Relaxed structures from a DFT study of these cases:
- AlCl3 adsorbed on a full inhibitor layer of butanethiol (bound by BuSH → C4H9S* + ½ H2; 6.1 per nm²) on bare Cu(111)
- the reaction [C4H9S]* + AlCl3 → Cl* + [C4H9S]AlCl2 at a full inhibitor layer of butanethiol (bound by BuSH → C4H9S* + ½ H2; 6.1 per nm²) on bare Cu(111)
- AlCl3 adsorbed on a full inhibitor layer of butanethiol (bound by BuSH → C4H9S* + ½ H2; 6.1 per nm²), less one molecule per cell, on bare Cu(111)
- the reaction [C4H9S]* + AlCl3 → Cl* + [C4H9S]AlCl2* at a full inhibitor layer of butanethiol (bound by BuSH → C4H9S* + ½ H2; 6.1 per nm²), less one molecule per cell, on bare Cu(111)

They can include metastable forms and reference structures, such as a clean host or a free molecule. Learned potentials proposed many of the starting structures, and made any amorphous part.

A slab (AlC36Cl3Cu108H81S9), relaxed in r2SCAN+rVV10 with the first 54 atoms held:
238
Lattice="13.0813 0 0 -6.5407 11.3288 0 0 0 30" pbc="T T F"
Cu 2.907 0 6
Cu 7.267 0 6
Cu 11.628 0 6
Cu 0.727 1.259 6
Cu 5.087 1.259 6
Cu 9.448 1.259 6
Cu -1.454 2.518 6
Cu 2.907 2.518 6
Cu 7.267 2.518 6
Cu 0.727 3.776 6
Cu 5.087 3.776 6
Cu 9.448 3.776 6
Cu -1.454 5.035 6
Cu 2.907 5.035 6
Cu 7.267 5.035 6
Cu -3.634 6.294 6
Cu 0.727 6.294 6
Cu 5.087 6.294 6
Cu -1.454 7.553 6
Cu 2.907 7.553 6
Cu 7.267 7.553 6
Cu -3.634 8.811 6
Cu 0.727 8.811 6
Cu 5.087 8.811 6
Cu -5.814 10.07 6
Cu -1.453 10.07 6
Cu 2.907 10.07 6
Cu 1.454 0 8.056
Cu 5.814 0 8.056
Cu 10.174 0 8.056
Cu -0.727 1.259 8.056
Cu 3.634 1.259 8.056
Cu 7.994 1.259 8.056
Cu 1.454 2.518 8.056
Cu 5.814 2.518 8.056
Cu 10.174 2.518 8.056
Cu -0.727 3.776 8.056
Cu 3.634 3.776 8.056
Cu 7.994 3.776 8.056
Cu -2.907 5.035 8.056
Cu 1.454 5.035 8.056
Cu 5.814 5.035 8.056
Cu -0.727 6.294 8.056
Cu 3.634 6.294 8.056
Cu 7.994 6.294 8.056
Cu -2.907 7.553 8.056
Cu 1.454 7.553 8.056
Cu 5.814 7.553 8.056
Cu -5.087 8.811 8.056
Cu -0.727 8.811 8.056
Cu 3.634 8.811 8.056
Cu -2.907 10.07 8.056
Cu 1.454 10.07 8.056
Cu 5.814 10.07 8.056
Cu 2.162 1.245 10.138
Cu 6.524 1.245 10.134
Cu 10.884 1.245 10.135
Cu -0.008 2.511 10.095
Cu 4.353 2.511 10.095
Cu 8.714 2.512 10.094
Cu 2.176 3.754 10.096
Cu 6.535 3.754 10.096
Cu 10.897 3.754 10.097
Cu -0.016 5.021 10.134
Cu 4.344 5.021 10.135
Cu 8.704 5.021 10.136
Cu -2.187 6.287 10.094
Cu 2.173 6.287 10.093
Cu 6.534 6.287 10.093
Cu -0.005 7.53 10.096
Cu 4.355 7.529 10.092
Cu 8.718 7.53 10.096
Cu -2.197 8.798 10.136
Cu 2.162 8.797 10.135
Cu 6.527 8.797 10.132
Cu -4.366 10.064 10.095
Cu -0.008 10.064 10.094
Cu 4.353 10.064 10.09
Cu -2.185 11.307 10.096
Cu 2.175 11.308 10.094
Cu 6.537 11.306 10.095
Cu 5.092 1.252 12.149
Cu 9.449 1.252 12.15
Cu -1.446 2.556 12.148
Cu 2.913 2.555 12.149
Cu 7.275 2.558 12.146
Cu 0.735 3.721 12.144
Cu 5.093 3.722 12.147
Cu 9.455 3.723 12.146
Cu -1.448 5.028 12.149
Cu 2.909 5.028 12.15
Cu -3.626 6.332 12.147
Cu 0.734 6.333 12.145
Cu 5.094 6.333 12.143
Cu -1.446 7.498 12.145
Cu 2.913 7.498 12.142
Cu 7.276 7.498 12.144
Cu 5.093 8.803 12.139
Cu -5.805 10.108 12.146
Cu -1.447 10.11 12.146
Cu 2.912 10.109 12.141
Cu -3.628 11.276 12.147
Cu 0.734 11.275 12.144
Cu 5.094 11.271 12.14
Cu 0.723 1.251 12.154
Cu 7.268 5.029 12.15
Cu -3.632 8.805 12.152
Cu 0.726 8.805 12.151
S 12.263 1.246 13.924
S 3.58 1.252 13.919
S 7.922 1.256 13.92
S 1.383 5.031 13.92
S 5.74 5.033 13.92
S 10.116 5.029 13.918
S -0.802 8.807 13.923
S 3.576 8.804 13.908
S 7.926 8.804 13.924
H 0.977 2.163 15.243
H 0.994 9.712 15.246
H 5.382 9.688 15.227
H 0.997 0.392 15.26
H 5.365 0.383 15.281
H 9.72 0.4 15.272
H 5.36 2.153 15.263
H 9.703 2.169 15.257
H -1.177 4.161 15.276
H 3.182 4.175 15.275
H 7.537 4.155 15.265
H -1.186 5.932 15.262
H 3.165 5.945 15.253
H 7.535 5.925 15.253
H -3.359 7.931 15.273
H 1.007 7.94 15.258
H 5.366 7.917 15.25
C 4.74 8.809 15.339
H -3.359 9.702 15.253
C 0.354 1.271 15.357
C 4.728 1.267 15.371
C 9.077 1.279 15.366
C -1.816 5.044 15.369
C 6.902 5.04 15.362
C 2.539 5.055 15.365
C -3.992 8.818 15.365
C 0.368 8.822 15.358
C 3.958 8.838 16.638
H 3.27 0.406 16.69
H 7.629 0.408 16.69
H 11.99 0.403 16.682
C -0.429 1.277 16.656
C 3.934 1.279 16.663
C 8.289 1.283 16.662
H -1.091 2.151 16.678
H 3.276 2.156 16.679
H 7.628 2.158 16.685
H 1.093 4.184 16.69
H 5.456 4.173 16.689
H 9.81 4.177 16.686
C 6.114 5.049 16.658
C -2.61 5.051 16.661
C 1.749 5.063 16.66
H -3.269 5.927 16.679
H 1.082 5.934 16.674
H 5.449 5.921 16.672
H -1.075 7.951 16.686
H 3.292 7.969 16.688
H 7.633 7.963 16.687
C -4.782 8.834 16.66
C -0.414 8.826 16.658
H -5.435 9.715 16.672
H -1.074 9.701 16.683
H 3.309 9.722 16.654
C 4.884 8.856 17.849
H 5.567 9.707 17.773
H 1.132 0.409 17.858
H 5.484 0.407 17.876
H 9.86 0.423 17.852
C 0.466 1.278 17.891
C 4.825 1.282 17.902
C 9.188 1.288 17.895
H 1.123 2.155 17.861
H 5.488 2.154 17.868
H 9.842 2.167 17.863
H -1.056 4.182 17.871
H 3.311 4.212 17.872
H 7.669 4.19 17.875
C -1.718 5.054 17.899
C 2.639 5.077 17.899
C 7.007 5.063 17.894
H -1.057 5.928 17.866
H 7.669 5.936 17.852
H 3.293 5.957 17.865
H -3.238 7.959 17.881
H 1.144 7.952 17.859
H 5.511 7.959 17.85
C -3.895 8.836 17.902
C 0.482 8.826 17.893
H -3.229 9.706 17.869
H 1.141 9.702 17.863
C -0.324 1.272 19.194
C 4.031 1.29 19.202
C 8.406 1.273 19.202
C -2.511 5.058 19.199
C 1.846 5.072 19.199
C 6.214 5.081 19.194
H 5.559 5.955 19.247
C -0.311 8.821 19.194
C -4.696 8.851 19.198
C 4.116 8.949 19.163
H 3.5 9.848 19.215
H 3.385 0.41 19.275
H 7.775 0.383 19.278
H 12.114 0.389 19.262
H 7.75 2.144 19.277
H -0.971 2.15 19.268
H 3.388 2.172 19.266
H 1.207 4.187 19.266
H 5.576 4.197 19.281
H 9.93 4.174 19.274
H -3.16 5.936 19.264
H 1.194 5.948 19.268
H -0.956 7.94 19.257
H 7.739 7.97 19.274
H 3.481 8.074 19.329
H -5.337 9.735 19.258
H -0.956 9.702 19.264
H 4.896 9.014 19.95
H 0.335 1.266 20.064
H 4.69 1.294 20.072
H 9.072 1.28 20.068
H -1.851 5.065 20.069
H 2.504 5.077 20.07
H 6.869 5.107 20.067
H 0.346 8.818 20.066
H -4.044 8.858 20.074
Al 4.25 8.839 21.909
Cl 2.446 9.865 22.046
Cl 4.247 6.763 22.05
Cl 6.025 9.866 22.282

A slab (AlC36Cl3Cu108H81S9), relaxed in r2SCAN+rVV10 with the first 54 atoms held:
238
Lattice="13.0813 0 0 -6.5407 11.3288 0 0 0 30" pbc="T T F"
Cu 2.907 0 6
Cu 7.267 0 6
Cu 11.628 0 6
Cu 0.727 1.259 6
Cu 5.087 1.259 6
Cu 9.448 1.259 6
Cu -1.454 2.518 6
Cu 2.907 2.518 6
Cu 7.267 2.518 6
Cu 0.727 3.776 6
Cu 5.087 3.776 6
Cu 9.448 3.776 6
Cu -1.454 5.035 6
Cu 2.907 5.035 6
Cu 7.267 5.035 6
Cu -3.634 6.294 6
Cu 0.727 6.294 6
Cu 5.087 6.294 6
Cu -1.454 7.553 6
Cu 2.907 7.553 6
Cu 7.267 7.553 6
Cu -3.634 8.811 6
Cu 0.727 8.811 6
Cu 5.087 8.811 6
Cu -5.814 10.07 6
Cu -1.453 10.07 6
Cu 2.907 10.07 6
Cu 1.454 0 8.056
Cu 5.814 0 8.056
Cu 10.174 0 8.056
Cu -0.727 1.259 8.056
Cu 3.634 1.259 8.056
Cu 7.994 1.259 8.056
Cu 1.454 2.518 8.056
Cu 5.814 2.518 8.056
Cu 10.174 2.518 8.056
Cu -0.727 3.776 8.056
Cu 3.634 3.776 8.056
Cu 7.994 3.776 8.056
Cu -2.907 5.035 8.056
Cu 1.454 5.035 8.056
Cu 5.814 5.035 8.056
Cu -0.727 6.294 8.056
Cu 3.634 6.294 8.056
Cu 7.994 6.294 8.056
Cu -2.907 7.553 8.056
Cu 1.454 7.553 8.056
Cu 5.814 7.553 8.056
Cu -5.087 8.811 8.056
Cu -0.727 8.811 8.056
Cu 3.634 8.811 8.056
Cu -2.907 10.07 8.056
Cu 1.454 10.07 8.056
Cu 5.814 10.07 8.056
Cu 2.167 1.249 10.131
Cu 6.527 1.25 10.131
Cu 10.888 1.25 10.13
Cu -0.002 2.516 10.091
Cu 4.358 2.517 10.091
Cu 8.718 2.517 10.091
Cu 2.179 3.757 10.093
Cu 6.54 3.758 10.093
Cu 10.9 3.758 10.093
Cu -0.014 5.025 10.131
Cu 4.347 5.025 10.131
Cu 8.708 5.026 10.131
Cu -2.183 6.293 10.092
Cu 2.177 6.292 10.09
Cu 6.539 6.293 10.09
Cu -0.001 7.534 10.092
Cu 4.36 7.533 10.09
Cu 8.72 7.534 10.093
Cu -2.193 8.802 10.131
Cu 2.166 8.802 10.129
Cu 6.527 8.802 10.131
Cu -4.363 10.069 10.091
Cu -0.002 10.069 10.091
Cu 4.358 10.07 10.088
Cu -2.181 11.31 10.092
Cu 2.179 11.312 10.091
Cu 6.541 11.31 10.091
Cu 0.733 1.252 12.143
Cu 5.093 1.253 12.143
Cu 9.454 1.254 12.143
Cu -1.444 2.558 12.144
Cu 2.916 2.557 12.144
Cu 7.277 2.558 12.144
Cu 0.736 3.722 12.141
Cu 5.096 3.722 12.142
Cu 9.457 3.723 12.141
Cu -1.447 5.029 12.144
Cu 2.913 5.028 12.143
Cu 7.274 5.029 12.143
Cu -3.625 6.335 12.145
Cu 0.736 6.334 12.142
Cu 5.097 6.334 12.141
Cu -1.444 7.498 12.142
Cu 2.917 7.496 12.135
Cu 7.274 7.5 12.141
Cu -3.627 8.805 12.143
Cu 0.734 8.805 12.143
Cu 5.088 8.805 12.139
Cu -5.807 10.109 12.144
Cu -1.444 10.111 12.143
Cu 2.917 10.114 12.137
Cu -3.625 11.274 12.141
Cu 0.735 11.275 12.141
Cu 5.097 11.275 12.137
S 3.572 1.252 13.912
S 7.935 1.25 13.913
S 12.291 1.253 13.911
S 1.387 5.025 13.912
S 5.752 5.027 13.912
S 10.112 5.029 13.913
S -0.788 8.803 13.912
S 3.536 8.807 13.906
S 7.94 8.804 13.912
H 9.735 0.367 15.248
H 0.998 2.164 15.24
H 5.357 2.161 15.247
H 3.19 5.899 15.246
H 7.558 5.897 15.247
H 5.371 7.951 15.212
H 5.337 9.723 15.218
H 1.016 0.393 15.252
H 5.377 0.39 15.255
H 9.72 2.138 15.262
H 3.176 4.128 15.252
H 7.534 4.126 15.26
H -1.169 4.163 15.256
H -1.185 5.934 15.251
H -3.345 7.934 15.263
H 0.987 7.909 15.27
C 4.722 8.824 15.323
H -3.364 9.706 15.263
H 1.007 9.68 15.254
C 9.094 1.246 15.358
C 0.374 1.273 15.351
C 4.734 1.269 15.355
C -1.81 5.043 15.357
C 2.55 5.019 15.354
C 6.913 5.021 15.356
C -3.988 8.813 15.362
C 0.364 8.803 15.363
C 3.953 8.802 16.63
H 7.654 0.349 16.674
H 3.302 0.382 16.685
H 12.011 0.399 16.676
C 8.308 1.229 16.655
C -0.408 1.273 16.65
C 3.95 1.266 16.653
H -1.068 2.148 16.68
H 3.278 2.132 16.675
H 7.64 2.099 16.688
H 1.101 4.16 16.685
H 5.45 4.179 16.682
H 9.834 4.16 16.685
C -2.594 5.04 16.656
C 1.768 5.029 16.654
C 6.126 5.042 16.652
H -3.261 5.91 16.681
H 1.114 5.91 16.679
H 5.48 5.928 16.67
H 3.314 7.912 16.663
H 7.648 7.919 16.669
H -1.101 7.958 16.685
C -4.785 8.804 16.653
C -0.428 8.823 16.656
H -5.455 9.672 16.67
H -1.075 9.708 16.673
H 3.278 9.664 16.676
H 1.155 0.394 17.842
H 1.156 2.141 17.85
H 5.498 2.169 17.847
H 3.348 5.887 17.835
H 7.702 5.893 17.848
H 5.584 7.968 17.763
C 4.889 8.809 17.834
H 5.503 9.715 17.821
H 5.526 0.422 17.852
H 9.875 0.361 17.852
C 9.205 1.229 17.89
C 0.494 1.268 17.881
C 4.851 1.285 17.885
H 9.86 2.107 17.862
H 3.322 4.143 17.852
H 7.665 4.147 17.863
H -1.021 4.183 17.851
C -1.692 5.049 17.887
C 2.672 5.025 17.883
C 7.022 5.034 17.888
H -1.041 5.93 17.853
H -3.236 7.944 17.876
H 1.108 7.932 17.876
C -3.903 8.813 17.898
C 0.462 8.818 17.896
H -3.247 9.691 17.871
H 1.137 9.682 17.859
C 8.417 1.217 19.194
C -0.291 1.262 19.186
C 4.067 1.276 19.191
C -2.476 5.037 19.193
C 1.895 5.048 19.193
C 6.233 5.062 19.19
H 3.535 7.808 19.222
C 4.129 8.721 19.153
C -4.708 8.811 19.192
C -0.339 8.844 19.192
H -0.974 9.734 19.242
H 7.781 0.329 19.264
H 3.434 0.386 19.265
H 12.134 0.389 19.25
H -0.927 2.149 19.27
H 3.411 2.148 19.264
H 7.763 2.091 19.266
H 9.974 4.146 19.266
H 1.243 4.173 19.277
H 5.574 4.192 19.272
H -3.133 5.909 19.268
H 1.26 5.936 19.263
H 5.602 5.954 19.252
H 7.735 7.925 19.261
H -0.994 7.971 19.265
H 3.473 9.582 19.305
H -5.357 9.691 19.255
H 4.911 8.693 19.941
H 0.37 1.242 20.055
H 9.08 1.221 20.062
H 4.733 1.285 20.056
H -1.81 5.045 20.058
H 2.564 5.05 20.056
H 6.893 5.066 20.06
H -4.058 8.817 20.07
H 0.313 8.847 20.067
Al 4.254 8.821 21.912
Cl 2.388 7.906 22.03
Cl 4.378 10.894 22.063
Cl 5.957 7.68 22.287

A slab (AlC36Cl3Cu108H81S9), relaxed in r2SCAN+rVV10 with the first 54 atoms held:
238
Lattice="13.0813 0 0 -6.5407 11.3288 0 0 0 30" pbc="T T F"
Cu 2.907 0 6
Cu 7.267 0 6
Cu 11.628 0 6
Cu 0.727 1.259 6
Cu 5.087 1.259 6
Cu 9.448 1.259 6
Cu -1.454 2.518 6
Cu 2.907 2.518 6
Cu 7.267 2.518 6
Cu 0.727 3.776 6
Cu 5.087 3.776 6
Cu 9.448 3.776 6
Cu -1.454 5.035 6
Cu 2.907 5.035 6
Cu 7.267 5.035 6
Cu -3.634 6.294 6
Cu 0.727 6.294 6
Cu 5.087 6.294 6
Cu -1.454 7.553 6
Cu 2.907 7.553 6
Cu 7.267 7.553 6
Cu -3.634 8.811 6
Cu 0.727 8.811 6
Cu 5.087 8.811 6
Cu -5.814 10.07 6
Cu -1.453 10.07 6
Cu 2.907 10.07 6
Cu 1.454 0 8.056
Cu 5.814 0 8.056
Cu 10.174 0 8.056
Cu -0.727 1.259 8.056
Cu 3.634 1.259 8.056
Cu 7.994 1.259 8.056
Cu 1.454 2.518 8.056
Cu 5.814 2.518 8.056
Cu 10.174 2.518 8.056
Cu -0.727 3.776 8.056
Cu 3.634 3.776 8.056
Cu 7.994 3.776 8.056
Cu -2.907 5.035 8.056
Cu 1.454 5.035 8.056
Cu 5.814 5.035 8.056
Cu -0.727 6.294 8.056
Cu 3.634 6.294 8.056
Cu 7.994 6.294 8.056
Cu -2.907 7.553 8.056
Cu 1.454 7.553 8.056
Cu 5.814 7.553 8.056
Cu -5.087 8.811 8.056
Cu -0.727 8.811 8.056
Cu 3.634 8.811 8.056
Cu -2.907 10.07 8.056
Cu 1.454 10.07 8.056
Cu 5.814 10.07 8.056
Cu 2.195 1.254 10.107
Cu 6.541 1.261 10.139
Cu 10.891 1.274 10.12
Cu 0 2.503 10.14
Cu 4.372 2.517 10.097
Cu 8.705 2.527 10.101
Cu 10.911 3.724 10.12
Cu 2.176 3.764 10.1
Cu 6.54 3.759 10.116
Cu -0.006 5.011 10.125
Cu 4.351 5.017 10.131
Cu 8.716 5.018 10.108
Cu -2.185 6.25 10.123
Cu 2.186 6.299 10.12
Cu 6.534 6.292 10.116
Cu -0.001 7.524 10.104
Cu 4.325 7.541 10.092
Cu 8.723 7.523 10.087
Cu -2.175 8.785 10.089
Cu 2.139 8.796 10.146
Cu 6.524 8.802 10.074
Cu -0.005 10.047 10.098
Cu -4.367 10.067 10.116
Cu 4.337 10.066 10.071
Cu -2.169 11.311 10.095
Cu 2.183 11.307 10.078
Cu 6.543 11.299 10.084
Cu 0.821 1.201 12.111
Cu 5.105 1.264 12.147
Cu 9.423 1.275 12.108
Cu 2.948 2.563 12.131
Cu 9.438 3.79 12.129
Cu 7.276 5.073 12.142
Cu 0.728 6.284 12.134
Cu 5.077 6.333 12.113
Cu -1.465 7.396 12.13
Cu 7.275 7.575 12.124
Cu -3.608 8.778 12.069
Cu 5.054 8.835 12.062
Cu -1.462 10.092 12.131
Cu 0.708 11.225 12.088
Cu 5.013 11.297 12.058
Cu 7.268 2.612 12.226
Cu 0.768 3.695 12.176
Cu 5.093 3.786 12.172
Cu -1.427 4.934 12.174
Cu 2.933 5.05 12.156
Cu 9.429 6.287 12.169
Cu 2.867 7.59 12.236
Cu 0.627 8.763 12.238
Cu 7.256 10.035 12.161
Cu 2.91 10.093 12.154
Cu -3.621 11.237 12.157
Cu -1.369 2.403 12.351
S 7.902 1.107 13.829
S -0.37 0.748 13.918
S 3.634 1.159 13.908
S 1.52 4.902 13.939
S -1.226 8.685 13.916
S 10.808 3.781 13.971
S 2.534 9.045 14.069
S 6.409 4.265 14.21
S 6.955 8.844 14.152
Cl 4.566 6.657 14.363
Cl 9.063 6.417 14.52
Al 6.803 6.545 14.695
H -4.463 10.419 14.789
H 9.944 0.55 14.972
H 0.339 2.702 15.115
H -1.518 5.743 15.18
H 4.688 8.982 15.204
H -1.52 11.015 15.198
C 9.042 1.077 15.277
H 3.496 4.674 15.306
H -3.987 8.784 15.253
C -4.806 9.502 15.27
C 4.668 0.705 15.378
H 5.528 1.372 15.352
C 0.276 1.65 15.388
H 9.323 2.121 15.424
H 2.443 3.261 15.43
C 2.465 4.351 15.439
H 0.298 7.524 15.371
H 1.296 1.271 15.506
C -1.641 4.696 15.46
C -0.303 8.429 15.492
C 3.685 9.255 15.517
H 7.28 2.532 15.584
H -0.65 4.279 15.623
H 0.38 9.276 15.572
H 3.698 10.318 15.736
C 7.042 3.565 15.788
H 7.964 4.103 16.009
H 1.737 10.734 16.395
C 8.369 0.488 16.508
H 3.028 0.141 16.637
H 7.344 0.861 16.593
C -0.558 1.406 16.631
H 11.612 2.007 16.582
H 9.693 5.192 16.611
H 1.727 6.014 16.585
H 3.337 7.406 16.558
H -1.901 7.493 16.606
H 12.2 0.359 16.654
C 3.874 0.83 16.665
H 3.443 1.835 16.731
H 10.166 3.511 16.737
C -2.523 4.531 16.688
C 1.843 4.931 16.695
C -1.239 8.363 16.68
C 3.253 8.479 16.748
H -1.896 9.237 16.667
C -5.352 9.735 16.681
H 5.272 2.914 16.824
H 0.834 4.534 16.828
H 5.504 4.639 16.848
H 6.74 9.29 16.766
H -5.494 10.804 16.838
C 6.031 3.691 16.917
Cl 6.789 6.682 16.878
H 2.202 8.679 16.98
H -4.196 8.15 17.559
H 10.167 0.51 17.689
H 5.163 8.624 17.703
C 9.127 0.827 17.787
C -4.471 9.18 17.796
H -3.538 9.743 17.841
C 4.708 0.567 17.917
H 1.125 1.111 17.944
H 5.557 1.253 17.937
C 0.214 1.719 17.912
H 9.158 1.917 17.902
H 0.562 2.755 17.886
H 2.94 3.568 17.949
C 2.674 4.631 17.937
H 3.621 5.174 17.868
H -1.272 5.793 17.91
C 4.124 8.846 17.949
H -1.4 10.892 17.869
C -1.783 4.829 17.989
H 0.211 7.45 17.979
C -0.446 8.327 17.987
H 0.22 9.197 18.017
H -0.998 4.085 18.14
H 4.067 9.923 18.126
H 7.587 4.299 18.25
C 6.733 3.616 18.272
H 7.146 2.614 18.424
H 1.967 10.435 18.949
C 8.513 0.195 19.028
H 9.581 5.595 19.07
H 3.914 7.024 19.095
C -5.167 9.226 19.148
H 12.159 0.427 19.228
H 7.478 0.518 19.171
C 3.904 0.729 19.202
C -0.603 1.471 19.172
H 11.579 2.091 19.192
C -2.722 4.836 19.187
C 1.955 4.988 19.23
H 1.631 6.031 19.224
H -2.047 7.506 19.207
C 3.749 8.096 19.217
C -1.315 8.314 19.238
H 7.042 8.568 19.153
H 3.441 1.718 19.251
H 9.856 3.871 19.296
H -1.869 9.249 19.346
H -3.439 11.322 19.271
C 5.834 3.988 19.442
H 1.066 4.368 19.373
H 5.5 5.025 19.35
H -5.514 10.236 19.385
H 4.947 3.354 19.486
H 2.695 8.241 19.473
H 9.073 0.459 19.928
H -4.5 8.906 19.953
H 4.538 0.616 20.084
H -0.024 1.691 20.071
H 2.604 4.849 20.098
H -2.186 5.039 20.117
H -0.708 8.184 20.137
H 4.346 8.43 20.068
H 6.363 3.89 20.393

A slab (AlC36Cl3Cu108H81S9), relaxed in r2SCAN+rVV10 with the first 54 atoms held:
238
Lattice="13.0813 0 0 -6.5407 11.3288 0 0 0 30" pbc="T T F"
Cu 2.907 0 6
Cu 7.267 0 6
Cu 11.628 0 6
Cu 0.727 1.259 6
Cu 5.087 1.259 6
Cu 9.448 1.259 6
Cu -1.454 2.518 6
Cu 2.907 2.518 6
Cu 7.267 2.518 6
Cu 0.727 3.776 6
Cu 5.087 3.776 6
Cu 9.448 3.776 6
Cu -1.454 5.035 6
Cu 2.907 5.035 6
Cu 7.267 5.035 6
Cu -3.634 6.294 6
Cu 0.727 6.294 6
Cu 5.087 6.294 6
Cu -1.454 7.553 6
Cu 2.907 7.553 6
Cu 7.267 7.553 6
Cu -3.634 8.811 6
Cu 0.727 8.811 6
Cu 5.087 8.811 6
Cu -5.814 10.07 6
Cu -1.453 10.07 6
Cu 2.907 10.07 6
Cu 1.454 0 8.056
Cu 5.814 0 8.056
Cu 10.174 0 8.056
Cu -0.727 1.259 8.056
Cu 3.634 1.259 8.056
Cu 7.994 1.259 8.056
Cu 1.454 2.518 8.056
Cu 5.814 2.518 8.056
Cu 10.174 2.518 8.056
Cu -0.727 3.776 8.056
Cu 3.634 3.776 8.056
Cu 7.994 3.776 8.056
Cu -2.907 5.035 8.056
Cu 1.454 5.035 8.056
Cu 5.814 5.035 8.056
Cu -0.727 6.294 8.056
Cu 3.634 6.294 8.056
Cu 7.994 6.294 8.056
Cu -2.907 7.553 8.056
Cu 1.454 7.553 8.056
Cu 5.814 7.553 8.056
Cu -5.087 8.811 8.056
Cu -0.727 8.811 8.056
Cu 3.634 8.811 8.056
Cu -2.907 10.07 8.056
Cu 1.454 10.07 8.056
Cu 5.814 10.07 8.056
Cu 6.504 1.257 10.109
Cu 10.882 1.256 10.121
Cu 0.004 2.519 10.102
Cu 4.354 2.522 10.074
Cu 8.713 2.505 10.095
Cu -2.163 3.761 10.123
Cu 2.172 3.786 10.121
Cu 6.548 3.76 10.117
Cu -0.021 5.029 10.147
Cu 4.319 5.012 10.125
Cu 8.715 5.025 10.072
Cu -2.165 6.287 10.141
Cu 2.178 6.277 10.131
Cu 6.528 6.281 10.093
Cu 0.014 7.537 10.099
Cu 4.357 7.531 10.089
Cu 8.719 7.546 10.072
Cu -2.164 8.798 10.094
Cu 2.176 8.802 10.118
Cu 6.524 8.796 10.129
Cu -4.366 10.07 10.114
Cu -0.007 10.061 10.064
Cu 4.354 10.059 10.085
Cu -2.213 11.316 10.12
Cu 2.188 11.319 10.105
Cu 6.528 11.326 10.078
Cu 2.175 1.235 10.152
Cu 7.248 0.003 12.06
Cu 0.74 1.245 12.141
Cu 2.909 2.6 12.093
Cu 0.728 3.725 12.15
Cu 5.14 3.721 12.122
Cu 9.45 3.759 12.078
Cu 7.269 4.962 12.133
Cu -3.593 6.272 12.073
Cu 5.076 6.273 12.113
Cu 2.901 7.534 12.124
Cu 7.242 7.561 12.123
Cu -3.536 8.747 12.073
Cu 0.753 8.845 12.135
Cu -1.423 10.123 12.109
Cu 7.175 10.093 12.107
Cu 5.048 11.28 12.104
Cu 5.052 1.247 12.161
Cu 9.453 1.261 12.178
Cu -1.454 2.525 12.183
Cu 7.256 2.467 12.189
Cu 0.73 6.35 12.164
Cu -1.42 7.5 12.181
Cu 5.069 8.78 12.159
Cu 2.881 10.128 12.16
Cu -1.488 5.002 12.255
Cu -3.667 11.202 12.326
Cu 2.883 5.072 12.393
S -4.609 9.519 13.846
S -0.665 1.27 13.922
S 3.523 1.466 13.898
Cl 8.084 6.213 13.901
S -0.663 8.827 13.917
S 3.625 8.941 13.933
S 4.722 5.023 13.967
S 1.048 5.063 13.98
S 8.391 1.676 14.161
S -2.21 4.546 14.564
H 1.106 10.846 14.813
H -2.715 6.867 14.869
H 1.188 2.277 15.093
H 4.66 7.068 15.139
H 5.409 2.253 15.195
H 6.28 6.375 15.177
C 5.227 6.162 15.337
H 0.518 7.316 15.326
H 1.296 8.888 15.333
H 5.587 9.106 15.334
H 4.665 10.61 15.311
C 8.196 0.272 15.376
H 5.028 0.532 15.443
C 4.606 1.538 15.388
C 0.187 1.979 15.41
C 0.332 8.386 15.416
H -2.828 9.519 15.413
C 4.581 9.526 15.415
Al 9.347 3.215 15.523
H 2.795 4.489 15.505
C -2.228 6.136 15.514
H 2.441 6.218 15.545
C -3.861 9.868 15.48
H 2.674 11.252 15.53
H -0.405 2.869 15.622
C 1.992 5.221 15.568
H -1.169 6.38 15.552
H -3.85 10.951 15.596
Cl 7.611 4.066 16.424
H -4.655 8.105 16.421
H 0.972 0.269 16.454
H 6.467 0.415 16.622
H 12.333 0.501 16.646
C 0.202 1.028 16.594
C 3.811 1.883 16.639
H 3.474 2.922 16.576
H -1.43 8.348 16.628
C -4.628 9.184 16.595
H 7.412 9.518 16.584
C 7.518 0.67 16.687
H 2.907 1.271 16.677
C 4.995 5.63 16.738
C -0.416 8.746 16.685
C 3.885 9.116 16.7
H 2.854 9.474 16.687
H 7.533 1.749 16.804
H 0.716 3.999 16.77
H 5.173 4.553 16.771
C 1.125 5.004 16.795
H 0.266 5.671 16.763
H 9.188 5.81 16.825
H 3.82 8.026 16.764
H -0.525 9.833 16.751
C -2.858 6.141 16.897
H 3.96 5.781 17.021
Cl 10.343 2.144 17.087
H -2.918 7.189 17.207
H 6.921 6.297 17.444
H -1.745 4.425 17.586
C 5.881 6.321 17.774
H 5.612 7.376 17.841
H 9.193 0.045 17.866
C 4.616 1.67 17.919
C 0.42 1.774 17.911
H 1.42 2.216 17.926
H 5.531 2.268 17.874
H -0.284 2.608 17.947
H 0.262 7.124 17.9
C 0.252 8.208 17.947
H -2.94 9.24 17.928
H 5.656 9.432 17.882
C 4.589 9.668 17.935
H 4.531 10.759 17.915
C 8.111 0.061 17.956
H 4.936 0.623 17.954
C -2.124 5.366 17.985
H 1.305 8.501 17.97
C -4.003 9.496 17.952
H 2.76 4.51 18.082
C 1.907 5.193 18.099
H 2.334 6.202 18.128
H 1.25 10.358 18.063
H -4.035 10.579 18.121
H -1.25 5.939 18.292
H 9.205 4.511 18.927
H 8.42 7.683 18.934
H 0.801 0.007 19.132
H 8.049 1.884 19.121
H 6.106 4.627 19.1
C 5.763 5.665 19.143
C -4.679 8.762 19.102
C 7.748 0.838 19.217
C 0.21 0.924 19.156
C 3.862 1.984 19.203
H 3.523 3.021 19.232
C 10.09 5.087 19.204
C -0.45 8.641 19.227
C 4.008 9.148 19.243
H 7.354 9.055 19.203
H 12.243 0.639 19.259
H 2.985 1.344 19.321
H 4.044 8.057 19.287
H -1.45 8.203 19.29
H -0.562 9.728 19.279
H 6.677 0.814 19.422
H 0.619 3.988 19.379
C 1.122 4.955 19.384
H 2.966 9.451 19.361
H 4.726 5.656 19.492
H 0.363 5.719 19.553
H -3.328 6.016 19.674
H 6.363 6.186 19.892
H -2.44 4.517 19.955
H 8.259 0.42 20.087
H 0.491 1.475 20.056
H 4.504 1.828 20.073
H 0.106 8.321 20.111
H -4.184 8.967 20.054
H 4.563 9.534 20.101
H 1.796 4.975 20.244
